Relaxed structures: Ba2MgP2

Films of Ba2MgP2 with (100) faces were cut to different thicknesses. Each has the bulk's composition, and bare surfaces. Indices refer to the conventional cell of the ordered crystal (Cmc21). The in-plane lattice was held at the bulk's, and all atoms relaxed.

The (100) surface of Ba2MgP2 (Cmc21), 4.4 Å film, relaxed in HSE06:
20
Lattice="8.0367 0 0 0 16.9354 0 0 0 15.2133" pbc="T T F"
Ba 3.716 6.783 4.441
Ba 7.735 10.152 4.441
P 6.486 7.544 5.539
P 2.468 9.391 5.539
P 1.948 5.223 6.289
Mg 0.927 7.487 6.288
Mg 4.946 9.449 6.288
P 5.966 11.713 6.289
Ba 7.047 4.516 6.388
Ba 3.029 12.419 6.388
Ba 3.029 3.952 8.826
Ba 7.047 12.984 8.826
Mg 4.946 0.981 8.926
P 5.966 3.245 8.924
P 1.948 13.691 8.924
Mg 0.927 15.955 8.926
P 2.468 0.923 9.674
P 6.486 16.012 9.674
Ba 7.735 1.685 10.772
Ba 3.716 15.251 10.772

The (100) surface of Ba2MgP2 (Cmc21), 4.4 Å film, relaxed in PBEsol:
20
Lattice="7.949 0 0 0 16.7327 0 0 0 15.2133" pbc="T T F"
Ba 3.669 6.726 4.501
Ba 7.643 10.006 4.501
P 6.405 7.435 5.627
P 2.43 9.298 5.627
P 1.942 5.133 6.316
P 5.916 11.6 6.316
Ba 6.974 4.422 6.351
Mg 0.915 7.391 6.392
Mg 4.89 9.341 6.392
Ba 3 12.311 6.351
Mg 4.89 0.975 8.821
Mg 0.915 15.758 8.821
P 5.916 3.233 8.897
Ba 3 3.944 8.863
Ba 6.974 12.788 8.863
P 1.942 13.499 8.897
P 2.43 0.932 9.586
P 6.405 15.801 9.586
Ba 7.643 1.64 10.712
Ba 3.669 15.093 10.712

The (100) surface of Ba2MgP2 (Cmc21), 4.4 Å film, relaxed in r2SCAN:
20
Lattice="8.0517 0 0 0 16.9777 0 0 0 15.2133" pbc="T T F"
Ba 3.728 6.797 4.435
Ba 7.754 10.181 4.435
P 6.501 7.57 5.559
P 2.475 9.407 5.559
P 1.951 5.238 6.291
Mg 0.928 7.503 6.295
Mg 4.954 9.474 6.295
P 5.977 11.74 6.291
Ba 7.054 4.514 6.37
Ba 3.028 12.464 6.37
Ba 3.028 3.975 8.844
Ba 7.054 13.003 8.844
Mg 4.954 0.986 8.918
P 5.977 3.251 8.922
P 1.951 13.727 8.922
Mg 0.928 15.992 8.918
P 2.475 0.918 9.654
P 6.501 16.059 9.654
Ba 7.754 1.692 10.778
Ba 3.728 15.286 10.778

The (100) surface of Ba2MgP2 (Cmc21), 6.6 Å film, relaxed in HSE06:
30
Lattice="8.0367 0 0 0 16.9354 0 0 0 17.4265" pbc="T T F"
Mg 5.152 0.984 6.425
P 1.517 6.047 6.419
P 5.536 10.889 6.419
Mg 1.134 15.951 6.425
Ba 3.907 7.957 6.515
Ba 7.925 8.979 6.515
P 2.669 0.978 6.573
Ba 6.853 4.761 6.597
Ba 2.834 12.174 6.597
P 6.687 15.957 6.573
Ba 0.099 0.892 8.713
P 5.843 2.8 8.713
Ba 2.846 3.405 8.713
Mg 1.122 6.823 8.713
P 6.249 7.327 8.713
P 2.231 9.608 8.713
Mg 5.14 10.112 8.713
Ba 6.865 13.53 8.713
P 1.825 14.136 8.713
Ba 4.118 16.043 8.713
Ba 6.853 4.761 10.83
Ba 2.834 12.174 10.83
P 2.669 0.978 10.854
Ba 3.907 7.957 10.912
Ba 7.925 8.979 10.912
P 6.687 15.957 10.854
Mg 5.152 0.984 11.002
P 1.517 6.047 11.008
P 5.536 10.889 11.008
Mg 1.134 15.951 11.002

The (100) surface of Ba2MgP2 (Cmc21), 6.6 Å film, relaxed in PBEsol:
30
Lattice="7.949 0 0 0 16.7327 0 0 0 17.4265" pbc="T T F"
P 1.508 5.966 6.426
P 5.482 10.767 6.426
Mg 5.106 1.024 6.464
Ba 3.886 7.857 6.515
Ba 7.86 8.876 6.515
Mg 1.131 15.709 6.464
P 2.616 0.989 6.618
Ba 6.764 4.706 6.614
Ba 2.789 12.026 6.614
P 6.591 15.744 6.618
Ba 0.111 0.887 8.713
P 5.764 2.763 8.713
Ba 2.787 3.387 8.713
Mg 1.119 6.754 8.713
P 6.2 7.246 8.713
P 2.225 9.486 8.713
Mg 5.094 9.978 8.713
Ba 6.761 13.346 8.713
P 1.79 13.97 8.713
Ba 4.086 15.845 8.713
P 2.616 0.989 10.809
Ba 6.764 4.706 10.813
Ba 2.789 12.026 10.813
P 6.591 15.744 10.809
Ba 3.886 7.857 10.912
Ba 7.86 8.876 10.912
Mg 5.106 1.024 10.962
P 1.508 5.966 11
P 5.482 10.767 11
Mg 1.131 15.709 10.962

The (100) surface of Ba2MgP2 (Cmc21), 6.6 Å film, relaxed in r2SCAN:
30
Lattice="8.0517 0 0 0 16.9777 0 0 0 17.4265" pbc="T T F"
Mg 5.167 1.001 6.436
P 1.526 6.042 6.432
P 5.552 10.936 6.432
Mg 1.141 15.977 6.436
Ba 3.916 7.967 6.501
Ba 7.942 9.01 6.501
P 2.683 0.961 6.574
Ba 6.852 4.77 6.581
Ba 2.826 12.207 6.581
P 6.709 16.017 6.574
Ba 0.115 0.916 8.713
P 5.843 2.804 8.713
Ba 2.835 3.419 8.713
Mg 1.114 6.843 8.713
P 6.266 7.357 8.713
P 2.24 9.621 8.713
Mg 5.14 10.134 8.713
Ba 6.86 13.558 8.713
P 1.817 14.174 8.713
Ba 4.141 16.061 8.713
Ba 6.852 4.77 10.845
Ba 2.826 12.207 10.845
P 2.683 0.961 10.853
Ba 3.916 7.967 10.926
Ba 7.942 9.01 10.926
P 6.709 16.017 10.853
Mg 5.167 1.001 10.991
P 1.526 6.042 10.994
P 5.552 10.936 10.994
Mg 1.141 15.977 10.991

The (100) surface of Ba2MgP2 (Cmc21), 8.9 Å film, relaxed in HSE06:
40
Lattice="8.0367 0 0 0 16.9354 0 0 0 19.6398" pbc="T T F"
Ba 4.045 7.937 6.283
Ba 0.027 8.999 6.283
P 1.703 5.917 6.429
P 5.721 11.018 6.429
Ba 6.922 4.822 6.704
Ba 2.904 12.113 6.704
Mg 5.027 1.094 6.772
Mg 1.009 15.841 6.772
P 2.513 0.897 6.883
P 6.531 16.038 6.883
Ba 2.736 3.578 8.42
P 6.443 7.461 8.383
P 2.425 9.474 8.383
Ba 6.754 13.357 8.42
Mg 1.124 6.884 8.648
Mg 5.142 10.051 8.648
P 5.711 2.844 8.744
P 1.693 14.092 8.744
Ba 0.007 0.909 9
Ba 4.025 16.027 9
Ba 4.025 7.559 10.64
Ba 0.007 9.377 10.64
P 1.693 5.624 10.896
P 5.711 11.311 10.896
Mg 5.142 1.583 10.992
Mg 1.124 15.352 10.992
Ba 6.754 4.89 11.22
Ba 2.736 12.046 11.22
P 2.425 1.006 11.257
P 6.443 15.929 11.257
P 6.531 7.571 12.757
P 2.513 9.365 12.757
Ba 2.904 3.646 12.936
Mg 1.009 7.373 12.868
Mg 5.027 9.562 12.868
Ba 6.922 13.29 12.936
P 5.721 2.55 13.211
P 1.703 14.385 13.211
Ba 0.027 0.531 13.357
Ba 4.045 16.404 13.357

The (100) surface of Ba2MgP2 (Cmc21), 8.9 Å film, relaxed in PBEsol:
40
Lattice="7.949 0 0 0 16.7327 0 0 0 19.6398" pbc="T T F"
Ba 4.028 7.842 6.343
Ba 0.053 8.891 6.343
P 1.694 5.851 6.485
P 5.668 10.882 6.485
Ba 6.829 4.8 6.704
Ba 2.855 11.933 6.704
Mg 4.974 1.125 6.779
Mg 1 15.607 6.779
P 2.464 0.901 6.913
P 6.439 15.832 6.913
P 6.38 7.376 8.439
P 2.405 9.356 8.439
Ba 2.688 3.538 8.465
Ba 6.662 13.195 8.465
P 5.654 2.853 8.721
Mg 1.113 6.805 8.705
Mg 5.087 9.928 8.705
P 1.679 13.88 8.721
Ba 0.013 0.925 8.972
Ba 3.987 15.807 8.972
Ba 3.987 7.441 10.668
Ba 0.013 9.292 10.668
Mg 5.087 1.561 10.935
P 1.679 5.513 10.919
P 5.654 11.219 10.919
Mg 1.113 15.172 10.935
P 2.405 0.99 11.2
Ba 6.662 4.828 11.175
Ba 2.688 11.904 11.175
P 6.38 15.743 11.2
P 6.439 7.465 12.727
P 2.464 9.267 12.727
Ba 2.855 3.566 12.936
Mg 1 7.241 12.861
Mg 4.974 9.492 12.861
Ba 6.829 13.167 12.936
P 5.668 2.516 13.155
P 1.694 14.217 13.155
Ba 0.053 0.524 13.297
Ba 4.028 16.208 13.297

The (100) surface of Ba2MgP2 (Cmc21), 8.9 Å film, relaxed in r2SCAN:
40
Lattice="8.0517 0 0 0 16.9777 0 0 0 19.6398" pbc="T T F"
Ba 4.06 7.947 6.276
Ba 0.034 9.031 6.276
P 1.712 5.922 6.44
P 5.737 11.056 6.44
Ba 6.924 4.83 6.676
Ba 2.898 12.147 6.676
Mg 5.036 1.104 6.763
Mg 1.01 15.874 6.763
P 2.524 0.882 6.868
P 6.55 16.095 6.868
Ba 2.724 3.57 8.432
P 6.469 7.484 8.386
P 2.443 9.493 8.386
Ba 6.75 13.408 8.432
P 5.714 2.849 8.737
Mg 1.12 6.897 8.652
Mg 5.146 10.081 8.652
P 1.688 14.128 8.737
Ba 0.016 0.926 8.994
Ba 4.042 16.052 8.994
Ba 4.042 7.563 10.646
Ba 0.016 9.415 10.646
P 1.688 5.639 10.903
P 5.714 11.338 10.903
Mg 5.146 1.592 10.988
Mg 1.12 15.386 10.988
Ba 6.75 4.919 11.207
Ba 2.724 12.058 11.207
P 2.443 1.005 11.253
P 6.469 15.973 11.253
P 6.55 7.606 12.772
P 2.524 9.371 12.772
Mg 1.01 7.385 12.876
Mg 5.036 9.593 12.876
Ba 2.898 3.659 12.964
Ba 6.924 13.319 12.964
P 5.737 2.567 13.2
P 1.712 14.411 13.2
Ba 0.034 0.542 13.363
Ba 4.06 16.435 13.363
